Relaxed structures: amorphous SiO2/HfO2 with an oxide layer of 75% Rb and 25% La

Each slab has the added oxide between SiO2 below and HfO2 above. Learned potentials melted, quenched and relaxed it. DFT then relaxed only its middle, for up to 12 steps.

A slab (Hf24La2O102Rb6Si24), relaxed in r2SCAN:
158
Lattice="10.5 0 0 0 10.5 0 0 0 30" pbc="T T F"
O 1.194 2.421 5.433
O 9.444 0.815 5.793
O 1.853 4.984 5.816
O 3.773 2.955 5.858
O 1.628 7.661 5.911
O 3.962 6.274 6.137
O 5.391 8.342 6.067
O 7.312 9.922 6.092
O 5.031 0.62 6.207
Si 2.246 3.444 6.151
O 1.341 10.381 6.212
Si 0.433 1.247 6.255
O 9.752 8.802 6.381
Si 2.404 6.354 6.506
O 6.418 5.698 6.638
Si 0.856 8.887 6.649
Si 8.786 10.09 6.644
Si 5.823 9.786 6.681
Si 4.861 2.137 6.765
O 6.269 3.005 6.777
Si 5.295 6.881 6.781
Si 6.443 4.4 7.63
O 2.088 3.343 7.75
O 0.125 1.775 7.758
O 2.34 6.485 8.135
O 1.108 8.76 8.247
O 4.353 1.982 8.316
O 5.719 9.681 8.309
O 8.699 10.322 8.26
O 5.27 7.155 8.383
O 5.158 4.375 8.626
Si 0.986 2.712 8.738
O 7.704 4.504 8.661
Si 1.553 7.498 9.148
Si 5.941 8.342 9.238
O 7.589 8.233 9.31
O 0.121 3.906 9.386
Si 4.466 3.173 9.473
O 0.373 6.559 9.685
Si 8.477 9.574 9.678
O 1.349 1.763 10.012
Rb 3.8 0.072 10.3
O 3.241 3.794 10.337
Si 7.623 4.905 10.297
Si 0.177 5.129 10.408
O 9.939 9.268 10.387
O 5.395 2.314 10.508
O 6.49 6.055 10.483
O 2.025 8.316 10.48
O 5.348 8.344 10.728
O 7.609 10.415 10.711
O 9.104 5.278 10.867
Si 0.779 9.088 11.272
O 7.147 3.838 11.43
O 1.263 4.792 11.547
Si 0.962 1.577 11.628
Si 5.771 6.985 11.609
O 1.44 10.479 11.796
Si 5.87 2.945 11.956
Si 2.827 3.947 12.023
O 4.316 6.506 12.137
O 9.998 1.721 12.213
O 2.132 2.461 12.4
O 4.512 3.643 12.494
O 0.378 8.205 12.553
O 6.775 7.197 12.799
La 7.867 0.165 12.879
O 6.453 1.982 13.089
Rb 9.504 4.433 13.444
O 2.781 4.933 13.441
Si 3.61 6.314 13.597
O 2.54 7.516 13.887
Si 1.024 8.027 14.029
O 5.96 9.695 14.026
Rb 3.423 0.44 14.225
O 8.45 8.789 14.37
Hf 6.448 7.951 14.693
O 4.724 6.566 14.782
O 0.016 7.01 14.816
O 1.034 9.385 14.888
Si 9.129 7.707 15.38
O 8.02 6.564 15.562
Rb 5.085 3.82 15.944
Rb 6.993 0.575 16.681
O 6.29 8.322 16.681
O 9.381 8.595 16.749
O 1.966 0.673 16.846
Hf 0.797 9.597 16.912
Rb 9.094 4.226 16.976
O 2.548 5.357 17.041
La 4.099 7.129 17.321
O 2.112 8.42 17.696
O 6.91 3.012 18.015
O 4.764 0.246 18.131
Hf 7.792 7.804 18.233
O 9.302 6.393 18.339
Hf 3.083 1.31 18.382
O 3.829 3.116 18.381
O 6.275 6.526 18.537
O 1.206 2.683 18.701
Hf 2.399 4.431 18.71
O 0.2 9.792 18.847
O 7.402 9.694 19.039
O 3.612 5.788 19.445
O 4.011 8.291 19.531
Hf 2.142 8.965 19.7
O 8.746 1.536 19.8
Hf 7.112 2.915 19.863
Hf 5.43 9.931 19.9
O 3.005 0.232 20.033
O 8.869 4.203 20.052
Hf 10.373 2.737 20.218
Hf 9.842 6.193 20.211
O 8.848 8.013 20.186
Hf 5.285 6.331 20.282
Hf 9.315 10.067 20.276
O 0.909 4.698 20.445
O 6.146 1.155 20.646
O 6.151 4.563 20.693
O 0.956 7.743 20.673
O 0.483 0.912 20.806
O 6.139 8.11 20.773
O 4.799 2.785 22.341
O 10.049 2.787 22.34
O 4.798 6.288 22.34
O 10.047 6.288 22.339
O 4.797 9.786 22.339
O 10.048 9.789 22.338
O 2.077 2.779 22.536
O 7.326 2.781 22.537
O 2.076 6.278 22.535
O 7.327 6.279 22.538
O 2.076 9.78 22.536
O 7.326 9.78 22.535
Hf 0.963 1.03 22.825
Hf 6.213 1.029 22.823
Hf 0.964 4.529 22.824
Hf 6.214 4.531 22.825
Hf 0.964 8.03 22.822
Hf 6.213 8.03 22.824
Hf 3.549 2.779 23.926
Hf 8.8 2.78 23.926
Hf 3.548 6.279 23.925
Hf 8.8 6.28 23.924
Hf 3.549 9.778 23.924
Hf 8.799 9.779 23.924
O 2.404 1.028 24.35
O 4.845 1.031 24.296
O 7.654 1.03 24.349
O 10.095 1.034 24.298
O 4.844 4.534 24.297
O 10.095 4.535 24.294
O 2.404 8.028 24.348
O 4.844 8.034 24.297
O 7.655 8.029 24.349
O 10.095 8.035 24.295
O 2.403 4.528 24.35
O 7.654 4.529 24.353

A slab (Hf24La2O102Rb6Si24), relaxed in r2SCAN:
158
Lattice="10.5 0 0 0 10.5 0 0 0 29" pbc="T T F"
O 4.05 3.231 5.01
O 6.595 4.036 5.083
O 1.349 4.02 5.263
O 7.47 6.649 5.274
O 6.12 1.372 5.42
O 5.039 7.69 5.428
O 3.249 5.728 5.493
Si 5.555 2.891 5.595
O 6.96 9.418 5.63
Si 2.902 4.169 5.743
O 9.084 4.483 5.682
Si 7.578 5.099 5.847
Si 6.583 7.89 5.91
O 8.576 0.774 6.102
Si 0.034 3.964 6.247
Si 3.808 7.034 6.257
Si 7.029 0.372 6.356
O 2.605 8.134 6.367
O 0.008 2.388 6.635
O 0.534 10.145 6.599
Si 9.966 0.881 6.912
O 5.448 2.96 7.201
O 2.979 3.756 7.334
Si 1.488 8.949 7.253
O 0.316 5.029 7.439
O 6.995 5.216 7.383
O 6.71 7.757 7.534
O 4.504 6.445 7.631
O 0.514 7.755 7.809
O 6.599 0.377 7.981
Si 6.077 6.374 8.101
Si 4.164 3.02 8.158
O 2.411 9.719 8.338
O 9.461 0.794 8.441
Si 0.559 6.25 8.45
O 3.743 1.508 8.567
Si 7.899 0.653 8.999
O 1.984 6.166 9.201
Si 3.364 0.107 9.354
O 4.308 3.938 9.478
O 9.916 6.013 9.583
O 5.899 6.043 9.688
O 7.612 2.031 9.808
O 8.032 9.856 9.942
O 4.777 10.092 10.054
Rb 1.509 2.823 10.167
Si 4.79 5.127 10.489
O 2.39 0.343 10.617
O 9.523 3.601 10.779
Si 1.98 6.329 10.83
Si 9.825 5.242 11.066
O 3.559 6.027 11.125
Si 8.411 2.502 11.177
O 1.403 7.767 11.311
O 0.989 5.193 11.452
Si 8.352 10.078 11.515
Si 5.281 0.089 11.568
O 5.35 1.708 11.569
O 9.007 1.067 11.728
O 5.359 4.38 11.774
O 9.475 9.042 12.032
O 8.865 5.852 12.094
O 6.764 10.006 12.093
Si 2.52 0.374 12.284
O 7.452 3.037 12.337
Si 5.823 2.989 12.497
Si 0.498 8.508 12.514
O 4.048 10.172 12.563
O 2.3 1.823 12.796
O 1.408 9.824 12.843
Rb 7.827 7.517 13.807
O 0.404 7.611 13.797
O 5.396 2.96 14.008
Rb 3.371 7.582 14.186
Rb 2.703 3.81 14.458
O 5.824 6.787 15.256
Rb 10.395 0.68 15.45
Rb 5.836 0.264 15.63
La 6.832 4.128 15.715
La 10.489 6.922 16.068
O 8.897 8.85 16.102
O 7.806 2.116 16.24
O 2.16 5.855 16.218
O 8.486 5.574 16.337
Si 5.437 7.331 16.698
O 4.3 8.522 16.651
O 4.905 6.039 17.557
O 1.154 8.278 17.586
O 6.585 7.813 17.849
O 1.726 0.45 17.884
O 1.685 3.564 17.903
O 4.218 3.579 17.926
Hf 2.894 5.34 17.948
O 9.523 0.392 17.97
O 4.24 0.478 18.017
O 6.936 3.896 17.968
Hf 8.461 9.07 17.954
O 9.444 3.704 18.112
Hf 8.18 2.007 18.222
Hf 2.942 9.194 18.17
O 7.028 0 18.316
O 9.405 7.19 18.28
Hf 8.3 5.436 18.441
Hf 2.884 2.043 18.493
O 3.183 7.281 18.834
O 1.301 5.631 19.274
Hf 0.355 0.349 19.545
Hf 0.339 3.771 19.548
Hf 5.564 3.842 19.506
Hf 5.156 7.068 19.518
Hf 0.598 7.543 19.523
Hf 5.532 0.438 19.562
O 6.721 2.122 19.68
O 6.681 5.675 19.692
O 4.616 9.076 19.88
O 9.552 9.098 19.917
O 1.702 9.241 19.902
O 1.529 2.039 19.959
O 9.491 1.987 20.009
O 4.15 5.334 20.041
O 4.236 2.07 20.061
O 9.442 5.333 20.093
O 0.167 0.273 21.676
O 5.419 0.272 21.683
O 0.165 3.77 21.678
O 5.416 3.768 21.684
O 0.163 7.268 21.672
O 5.414 7.267 21.677
O 2.889 0.272 21.877
O 8.136 0.268 21.874
O 2.886 3.769 21.878
O 8.135 3.767 21.876
O 2.882 7.27 21.866
O 8.134 7.268 21.866
Hf 4.003 2.021 22.168
Hf 9.251 2.018 22.161
Hf 4 5.521 22.161
Hf 9.25 5.519 22.155
Hf 4 9.018 22.159
Hf 9.25 9.018 22.153
Hf 1.413 0.268 23.264
Hf 6.664 0.266 23.268
Hf 1.411 3.769 23.267
Hf 6.663 3.768 23.269
Hf 1.411 7.269 23.259
Hf 6.663 7.266 23.261
O 0.114 2.021 23.638
O 5.365 2.022 23.647
O 0.112 5.524 23.634
O 5.364 5.522 23.639
O 0.115 9.02 23.629
O 5.366 9.017 23.634
O 2.557 2.02 23.691
O 7.808 2.016 23.687
O 2.555 5.522 23.685
O 7.808 5.52 23.683
O 2.557 9.016 23.683
O 7.809 9.014 23.683

A slab (Hf24La2O102Rb6Si24), relaxed in r2SCAN:
158
Lattice="10.5 0 0 0 10.5 0 0 0 29" pbc="T T F"
O 5.556 5.339 5.045
O 2.915 6.08 5.072
O 3.831 10.454 5.085
O 4.749 7.971 5.166
O 6.627 9.704 5.188
O 1.243 9.675 5.319
O 7.293 3.114 5.597
Si 4.431 6.442 5.551
O 9.223 9.119 5.587
Si 5.069 9.499 5.624
O 1.045 4.351 5.706
O 0.517 7.113 5.704
Si 2.395 0.167 5.883
O 1.891 1.73 5.938
O 9.864 2.401 6.009
Si 6.113 4.17 6.043
Si 1.555 5.878 5.961
Si 0.204 8.68 6.096
Si 7.862 9.688 6.265
Si 0.844 2.901 6.442
O 4.822 3.277 6.516
Si 8.362 2.306 6.575
O 8.015 0.734 6.754
O 4.457 6.346 7.165
O 5.171 9.845 7.223
O 6.718 4.893 7.382
O 2.683 10.059 7.369
O 1.917 5.953 7.543
O 7.599 8.615 7.48
O 0.293 8.938 7.703
O 8.348 3.036 8.046
Si 4.509 2.993 8.095
O 0.941 3.118 8.056
Si 3.371 5.82 8.227
Si 4.021 10.445 8.205
O 3.85 1.557 8.294
Si 7.117 3.914 8.626
O 3.652 4.265 8.645
O 5.891 2.913 8.937
Si 7.626 8.307 9.038
Si 0.007 8.515 9.275
O 3.508 6.882 9.41
O 9.09 7.732 9.362
O 6.551 7.214 9.559
Si 0.928 3.154 9.684
O 4.276 9.881 9.656
O 7.391 9.672 9.852
O 7.347 4.745 9.999
O 10.397 9.973 10.021
O 10.123 2.239 10.15
O 0.963 7.459 10.05
O 0.839 4.704 10.179
O 2.154 2.37 10.432
Si 6.59 6.036 10.666
Si 10.078 0.786 10.922
Si 3.792 6.85 10.985
Si 0.959 6.127 11.075
O 5.049 5.81 11.157
Si 4.398 9.891 11.262
Si 7.444 10.011 11.434
O 8.556 0.719 11.562
O 4.072 8.323 11.612
O 2.519 6.178 11.707
O 5.881 10.389 11.765
O 3.287 0.369 11.887
Si 2.211 1.639 11.926
O 7.372 6.331 12.023
O 0.713 0.901 12.079
O 10.469 6.128 12.274
O 8.018 8.824 12.362
Rb 9.075 3.93 12.452
O 2.495 2.608 13.118
Si 7.309 7.534 13.164
O 5.922 8.102 13.681
Rb 3.962 4.672 13.966
O 8.069 6.922 14.433
Rb 3.502 8.552 14.718
Rb 0.129 6.435 14.979
Rb 2.154 1.391 15.51
Rb 7.096 1.805 15.65
La 6.848 8.854 15.956
O 9.194 3.94 16.17
O 4.925 10.405 16.172
O 5.331 3.794 16.275
La 7.172 5.38 16.257
O 5.254 7.058 16.316
O 8.707 10.328 16.688
O 8.367 7.286 17.117
O 0.632 1.822 17.872
O 3.347 1.91 17.896
O 3.366 5.313 17.948
O 3.218 8.791 17.879
Hf 9.961 3.624 17.96
O 0.604 5.456 17.967
Hf 4.49 0.086 18.09
O 5.869 1.737 18.142
Hf 4.631 3.58 18.125
O 5.893 5.418 18.247
Hf 4.475 7.086 18.19
O 0.247 8.811 18.206
O 5.869 8.877 18.165
Hf 9.755 0.26 18.259
Hf 9.764 6.967 18.509
O 8.677 2.184 18.627
O 8.626 4.993 18.679
Hf 1.964 1.873 19.557
Hf 1.993 5.307 19.579
Hf 1.876 8.856 19.558
O 8.265 10.372 19.57
O 3.014 0.085 19.665
Hf 7.06 1.682 19.684
O 3.145 3.586 19.805
Hf 7.08 5.508 19.786
O 2.999 7.105 19.757
Hf 7.013 8.84 19.773
O 8.289 7.263 19.873
O 0.557 3.602 19.973
O 6.115 3.577 20.037
O 5.757 0.069 20.143
O 0.53 0.172 20.075
O 5.717 7.119 20.116
O 0.526 7.034 20.153
O 1.693 1.843 21.781
O 6.943 1.843 21.779
O 1.695 5.343 21.783
O 6.944 5.344 21.781
O 1.697 8.838 21.786
O 6.945 8.841 21.782
O 9.666 1.842 21.973
O 4.417 1.851 21.975
O 9.667 5.346 21.977
O 4.415 5.353 21.977
O 4.417 8.848 21.976
O 9.668 8.842 21.976
Hf 0.283 0.093 22.264
Hf 5.532 0.099 22.263
Hf 0.282 3.594 22.264
Hf 5.532 3.601 22.263
Hf 0.286 7.094 22.268
Hf 5.534 7.1 22.265
Hf 2.946 1.849 23.365
Hf 8.194 1.842 23.364
Hf 2.946 5.349 23.369
Hf 8.197 5.343 23.366
Hf 2.949 8.847 23.37
Hf 8.198 8.842 23.366
O 1.651 0.099 23.738
O 6.899 0.097 23.738
O 1.65 3.599 23.739
O 6.9 3.597 23.737
O 1.655 7.094 23.744
O 6.905 7.095 23.739
O 4.093 0.1 23.788
O 9.342 0.093 23.788
O 4.093 3.601 23.789
O 9.342 3.591 23.787
O 4.098 7.101 23.796
O 9.347 7.095 23.794

A slab (Hf24La2O102Rb6Si24), relaxed in r2SCAN:
158
Lattice="10.5 0 0 0 10.5 0 0 0 29" pbc="T T F"
O 7.792 6.409 5.109
O 9.318 0.576 5.223
O 5.131 6.697 5.217
O 0.735 9.336 5.247
O 4.4 3.028 5.299
O 6.5 4.325 5.262
O 9.634 3.344 5.393
O 7.236 1.981 5.548
O 1.735 3.892 5.484
O 2.828 7.731 5.506
O 10.344 5.91 5.6
Si 6.416 5.857 5.684
Si 8.843 1.992 5.883
Si 5.953 2.95 5.864
O 9.013 8.357 5.862
Si 0.259 4.372 6.003
Si 9.833 9.723 5.959
Si 9.035 6.769 6.064
Si 2.049 9.017 6.104
Si 3.193 3.701 6.212
O 2.794 10.474 6.211
Si 3.943 6.858 6.319
O 3.531 5.275 6.693
O 3.059 2.506 7.334
O 6.294 5.914 7.313
O 9.304 1.963 7.452
O 5.747 2.725 7.453
Si 2.815 0.906 7.564
O 0.318 4.396 7.631
O 8.743 6.346 7.637
O 4.352 7.884 7.556
O 1.593 8.544 7.587
O 9.842 10.011 7.559
Si 10.226 0.905 8.286
O 1.346 0.961 8.255
O 3.918 0.04 8.449
Si 7.461 5.685 8.415
O 7.516 4.09 8.732
O 1.974 6.202 8.665
Si 4.282 8.977 8.759
Si 6.078 3.291 8.929
Si 1.179 4.811 8.943
Si 1.743 7.765 8.964
O 2.278 3.68 9.329
O 5.774 9.034 9.364
O 4.88 4.25 9.538
O 0.324 7.947 9.678
O 3.067 8.396 9.725
O 7.171 6.432 9.812
O 9.862 0.923 9.859
O 6.253 2.103 10.005
O 0.368 5.027 10.338
Si 3.504 3.884 10.375
O 7.87 10.109 10.745
Si 6.377 9.546 10.782
O 3.873 2.455 11.109
Si 10.398 7.89 11.233
O 5.24 0.078 11.343
Si 9.334 0.208 11.261
Si 5.344 1.722 11.331
Si 7.385 6.912 11.349
O 2.872 5.024 11.371
O 8.961 7.223 11.503
Rb 8.688 3.56 11.684
O 6.432 8.194 11.695
O 10.33 9.432 11.679
Si 1.254 5.328 11.751
O 1.064 6.987 11.951
O 7.005 5.786 12.395
O 9.33 1.148 12.503
O 6.052 2.134 12.664
O 0.721 4.511 12.956
Rb 3.287 8.56 12.985
Rb 1.582 1.946 13.255
O 5.046 4.733 13.813
Si 6.59 5.266 13.904
O 7.47 3.937 14.193
Hf 5.74 2.774 14.577
O 3.82 2.263 14.689
O 6.768 6.336 15.084
Rb 9.376 0.76 15.389
Rb 10.255 5.628 15.362
O 2.563 7.391 15.383
O 2.459 10.234 15.352
O 5.895 1.154 15.837
La 3.607 5.344 15.751
Hf 3.889 0.862 16.123
Rb 6.435 8.848 16.105
O 1.935 3.979 16.319
O 5.65 4.002 16.31
Hf 2.088 8.719 16.701
O 0.151 9.283 16.755
Hf 6.902 5.63 17.124
O 8.43 6.877 17.224
O 8.168 4.062 17.412
O 5.018 6.578 17.378
O 4.032 9.6 17.483
O 3.722 2.069 17.647
O 0.6 1.832 17.836
O 1.077 7.2 17.807
O 8.096 1.502 18.029
La 6.018 2.652 18.15
Hf 2.151 3.298 18.159
Hf 9.575 8.239 18.165
O 7.808 9.209 18.33
Hf 9.524 2.988 18.373
O 3.03 4.99 18.753
O 0.408 4.369 18.855
O 6.083 4.869 19.025
Hf 4.589 6.188 19.327
Hf 8.058 0.202 19.52
O 5.946 0.548 19.528
Hf 1.123 6.183 19.49
Hf 4.47 9.66 19.54
O 2.483 9.92 19.499
O 9.941 9.899 19.516
Hf 1.013 0.666 19.604
O 5.535 7.946 19.812
O 9.91 7.193 19.894
O 2.307 2.227 19.983
O 2.788 7.236 20.023
O 9.563 1.991 20.068
O 0.864 0.81 21.638
O 4.361 0.811 21.638
O 7.862 0.812 21.64
O 0.864 6.062 21.63
O 4.364 6.063 21.63
O 7.865 6.062 21.632
O 0.864 3.337 21.828
O 4.361 3.337 21.825
O 7.862 3.338 21.828
O 0.863 8.589 21.828
O 4.369 8.59 21.827
O 7.867 8.591 21.824
Hf 2.612 2.22 22.12
Hf 6.111 2.223 22.118
Hf 9.612 2.222 22.119
Hf 2.616 7.474 22.111
Hf 6.117 7.474 22.111
Hf 9.614 7.473 22.114
Hf 0.865 4.809 23.215
Hf 4.363 4.81 23.214
Hf 7.864 4.81 23.215
Hf 0.864 10.057 23.222
Hf 4.366 10.057 23.221
Hf 7.866 10.058 23.221
O 2.611 0.85 23.596
O 6.109 0.854 23.594
O 9.616 0.852 23.594
O 2.614 3.66 23.645
O 6.111 3.664 23.64
O 9.613 3.662 23.643
O 2.612 6.102 23.583
O 6.114 6.105 23.585
O 9.617 6.103 23.587
O 2.617 8.908 23.641
O 6.119 8.911 23.643
O 9.612 8.909 23.646

A slab (Hf24La2O102Rb6Si24), relaxed in r2SCAN:
158
Lattice="10.5 0 0 0 10.5 0 0 0 30" pbc="T T F"
O 3.676 7.601 5.477
O 3.082 10.198 5.61
O 5.307 5.463 5.692
O 2.122 2.226 5.773
O 2.661 4.949 5.767
O 0.123 4.007 5.968
O 5.762 9.239 5.983
Si 3.829 6.07 6.074
O 0.396 0.261 6.201
O 7.866 4.524 6.225
O 7.292 7.121 6.217
Si 4.127 9.036 6.156
Si 1.979 0.696 6.349
O 8.884 2.026 6.326
Si 1.704 3.715 6.33
O 8.358 9.813 6.28
Si 6.698 5.622 6.573
Si 7.172 8.71 6.649
Si 9.169 3.607 6.651
Si 9.377 0.523 6.779
O 3.804 6.419 7.656
O 4.008 9.13 7.772
O 2.336 0.606 7.944
O 1.901 3.538 7.932
O 6.119 5.39 8.124
O 9.402 3.874 8.236
O 7.287 8.563 8.283
O 9.405 0.626 8.406
O 8.967 6.445 8.519
Si 4.685 5.792 8.848
Si 3.455 10.267 8.768
Si 9.754 5.168 9.141
O 0.86 5.498 9.193
Si 8.414 7.812 9.194
O 9.819 8.67 9.224
O 4.608 0.813 9.29
Si 2.018 4.313 9.334
O 3.601 4.669 9.453
Si 9.851 10.206 9.713
O 6.942 1.478 10.076
O 4.953 6.782 10.066
O 3.059 9.464 10.106
O 0.662 0.039 10.614
Si 5.419 1.259 10.607
O 1.413 3.428 10.579
O 9.134 4.968 10.581
O 7.89 7.616 10.7
O 8.658 10.296 10.814
O 9.445 2.274 10.899
Si 8.17 1.279 11.116
O 5.003 0.067 11.637
O 5.286 2.601 11.567
Si 0.284 2.875 11.619
Si 3.691 9.616 11.604
Si 4.654 6.684 11.684
Rb 1.08 7.242 11.99
Si 8.841 4.813 12.144
O 4.128 8.186 12.145
O 3.565 5.692 12.192
Si 0.916 0.141 12.289
O 6.152 6.559 12.337
Si 7.566 7.39 12.296
O 7.457 4.037 12.365
O 2.472 10.151 12.513
O 7.52 1.498 12.595
O 0.987 1.777 12.55
O 10.208 4.044 12.645
Si 6.483 2.788 12.685
O 8.73 6.275 12.798
O 10.409 9.892 13.221
O 7.573 8.575 13.317
Rb 2.911 3.822 13.911
O 5.897 2.933 14.144
Rb 5.13 7.577 14.766
La 8.405 9.978 15.122
O 6.104 0.504 15.331
Si 5.554 2.011 15.492
O 3.961 2.134 15.714
Rb 7.135 5.275 16.268
O 9.953 0.196 16.514
Rb 2.144 0.202 16.558
O 3.775 5.042 16.623
O 6.153 2.844 16.737
O 7.172 8.5 16.704
O 4.206 8.939 16.74
Rb 10.449 4.038 17.242
Hf 5.745 10.033 17.307
Hf 4.066 3.339 17.472
O 7.511 0.667 17.666
La 3.522 7.118 18.062
O 2.248 2.894 18.182
O 9.023 6.499 18.34
Hf 9.388 0.336 18.434
O 4.797 0.956 18.352
O 5.757 6.408 18.443
O 8.027 4.22 18.536
O 1.443 6.013 18.619
O 1.646 8.666 18.593
Hf 7.349 7.67 18.659
Hf 7.053 2.424 18.901
O 5.252 3.749 19.008
O 8.948 8.971 19.034
O 9.009 2.052 19.221
Hf 0.031 7.537 19.209
O 5.979 9.161 19.173
O 0.786 0.673 19.344
Hf 1.797 2.325 20.007
Hf 8.73 4.993 20.235
Hf 5.02 0.124 20.319
Hf 5.564 5.284 20.253
O 3.697 6.134 20.259
Hf 1.898 9.742 20.318
O 6.568 1.239 20.435
O 7.307 6.48 20.448
O 3.153 0.939 20.514
Hf 1.86 5.317 20.491
O 0.351 3.656 20.618
O 10.44 6.18 20.685
O 3.133 3.659 20.775
O 7.084 3.849 20.837
O 3.66 8.911 20.767
O 0.288 8.728 20.855
O 5.298 10.105 22.449
O 1.8 4.854 22.459
O 5.302 4.857 22.461
O 8.791 4.855 22.463
O 1.798 10.102 22.455
O 8.789 10.104 22.451
O 1.802 2.325 22.648
O 5.299 2.328 22.653
O 8.797 2.329 22.651
O 1.801 7.575 22.65
O 5.304 7.575 22.654
O 8.8 7.575 22.651
Hf 0.05 3.442 22.94
Hf 3.551 3.442 22.941
Hf 7.048 3.445 22.944
Hf 0.05 8.69 22.936
Hf 3.553 8.689 22.934
Hf 7.05 8.691 22.935
Hf 1.8 0.852 24.038
Hf 5.298 0.851 24.038
Hf 8.796 0.854 24.037
Hf 1.801 6.105 24.042
Hf 5.302 6.104 24.047
Hf 8.799 6.105 24.047
O 0.051 4.808 24.414
O 3.55 4.807 24.416
O 7.047 4.808 24.425
O 0.042 10.057 24.407
O 3.552 10.055 24.407
O 7.045 10.058 24.409
O 0.051 1.998 24.46
O 3.547 1.997 24.467
O 7.048 2 24.467
O 3.551 7.249 24.465
O 0.051 7.251 24.465
O 7.053 7.253 24.469

A slab (Hf24La2O102Rb6Si24), relaxed in r2SCAN:
158
Lattice="10.5 0 0 0 10.5 0 0 0 30" pbc="T T F"
O 2.317 4.683 5.48
O 10.159 4.002 5.643
O 4.77 3.497 5.674
O 4.715 6.122 5.751
O 7.372 3.883 6.033
Si 3.841 4.795 6.073
O 1.594 2.268 6.254
Si 1.159 3.825 6.269
O 6.919 7.622 6.285
O 6.469 1.469 6.506
O 2.811 0.039 6.627
Si 6.066 3.047 6.557
Si 8.874 3.632 6.594
O 8.157 9.908 6.627
Si 5.41 7.195 6.761
O 4.389 8.449 6.829
O 8.982 2.022 6.888
O 9.612 7.793 7.041
Si 7.846 0.887 7.183
Si 8.081 8.376 7.168
Si 2.26 1.358 7.403
Si 3.17 9.232 7.52
O 3.602 4.779 7.672
O 1.856 8.238 7.686
O 1.033 4.197 7.856
O 8.996 4.578 7.917
O 5.712 3.369 8.129
O 3.384 2.216 8.215
Si 0.318 7.854 8.162
O 5.585 6.609 8.276
O 1.217 0.791 8.506
Si 4.162 3.597 8.614
O 7.567 8.204 8.728
O 7.768 0.681 8.769
Si 10.361 4.846 8.77
O 0.245 6.421 8.936
O 3.718 9.927 8.896
O 10.392 9.069 9.138
Si 4.871 6.218 9.688
Si 0.518 10.474 9.691
O 4.305 4.658 9.94
O 3.835 7.465 10.063
O 10.397 4.072 10.182
Si 6.991 7.903 10.18
Si 4.29 9.091 10.207
O 5.882 9.077 10.304
Si 7.349 1.24 10.374
O 10.28 1.219 10.373
O 6.236 6.458 10.541
O 5.861 1.626 10.648
O 8.273 2.648 10.674
Si 9.863 2.685 10.908
O 1.373 9.767 10.858
O 8.212 7.89 11.201
O 7.987 0.238 11.583
O 3.777 9.816 11.562
Rb 0.335 7.097 11.917
Si 2.284 10.091 12.134
Rb 6.535 4.248 12.272
O 0.035 2.85 12.386
O 2.051 1.102 12.663
Si 7.84 7.582 12.794
O 6.234 7.886 12.931
Si 8.51 10.483 13.134
O 8.435 6.193 13.212
O 10.072 0.473 13.268
O 1.967 8.995 13.261
Si 0.644 1.668 13.415
Rb 2.525 4.379 13.379
Rb 5.122 0.947 13.481
O 8.664 8.848 13.469
O 4.632 5.848 13.769
Si 5.315 7.224 14.165
O 7.592 0.512 14.312
O 4.148 8.379 14.529
O 1.07 2.287 14.8
Si 2.579 8.684 14.772
O 6.357 7.23 15.384
O 1.615 7.584 15.451
Rb 8.567 5.267 15.745
O 2.317 9.947 15.756
La 7.715 8.97 16.052
O 4.647 2.333 16.224
O 9.835 10.295 16.447
Rb 4.032 5.314 16.692
La 2.48 1.583 16.938
Hf 0.749 8.85 16.945
O 9.55 7.63 17.213
O 7.349 0.444 17.357
Hf 9.199 1.55 17.353
O 7.775 3.038 17.501
Hf 5.858 1.844 17.698
O 0.347 2.662 17.742
O 6.34 5.841 17.899
O 6.698 8.595 18.153
O 4.254 0.687 18.293
O 1.284 10.357 18.277
O 1.327 7.504 18.395
O 5.609 3.433 18.897
O 2.673 3.658 18.909
O 9.59 4.859 18.864
Hf 7.393 4.674 18.972
Hf 9.818 6.937 19.126
O 9.152 0.96 19.209
Hf 7.628 9.925 19.349
Hf 0.792 3.702 19.472
Hf 5.848 7.197 19.462
O 4 5.996 19.552
O 7.943 6.654 19.582
O 4.066 8.602 19.715
O 9.439 8.97 19.716
O 6.376 0.967 19.793
Hf 0.339 0.027 19.992
Hf 2.556 7.311 20.006
Hf 4.569 0.15 20.202
Hf 4.257 3.902 20.265
O 1.158 5.618 20.401
O 0.927 1.951 20.492
O 6.15 5.252 20.552
O 1.408 8.946 20.618
O 6.387 8.955 20.595
O 4.088 1.984 20.712
O 2.687 0.18 22.154
O 7.938 0.173 22.162
O 2.685 3.681 22.159
O 7.936 3.678 22.162
O 2.68 7.188 22.157
O 7.932 7.177 22.161
O 0.161 0.18 22.349
O 5.412 0.179 22.355
O 0.16 3.681 22.35
O 5.412 3.68 22.356
O 0.156 7.182 22.35
O 5.407 7.18 22.353
Hf 1.277 1.931 22.64
Hf 6.527 1.929 22.648
Hf 1.274 5.433 22.641
Hf 6.524 5.431 22.647
Hf 1.276 8.931 22.639
Hf 6.525 8.929 22.646
Hf 3.94 0.178 23.74
Hf 9.195 0.177 23.742
Hf 3.94 3.679 23.743
Hf 9.192 3.678 23.743
Hf 3.937 7.181 23.741
Hf 9.19 7.179 23.743
O 2.648 1.932 24.111
O 7.901 1.931 24.117
O 2.645 5.435 24.112
O 7.898 5.431 24.116
O 2.647 8.936 24.112
O 7.898 8.928 24.119
O 5.089 1.929 24.169
O 10.341 1.928 24.163
O 5.085 5.43 24.169
O 10.339 5.43 24.166
O 5.088 8.927 24.168
O 10.341 8.93 24.166
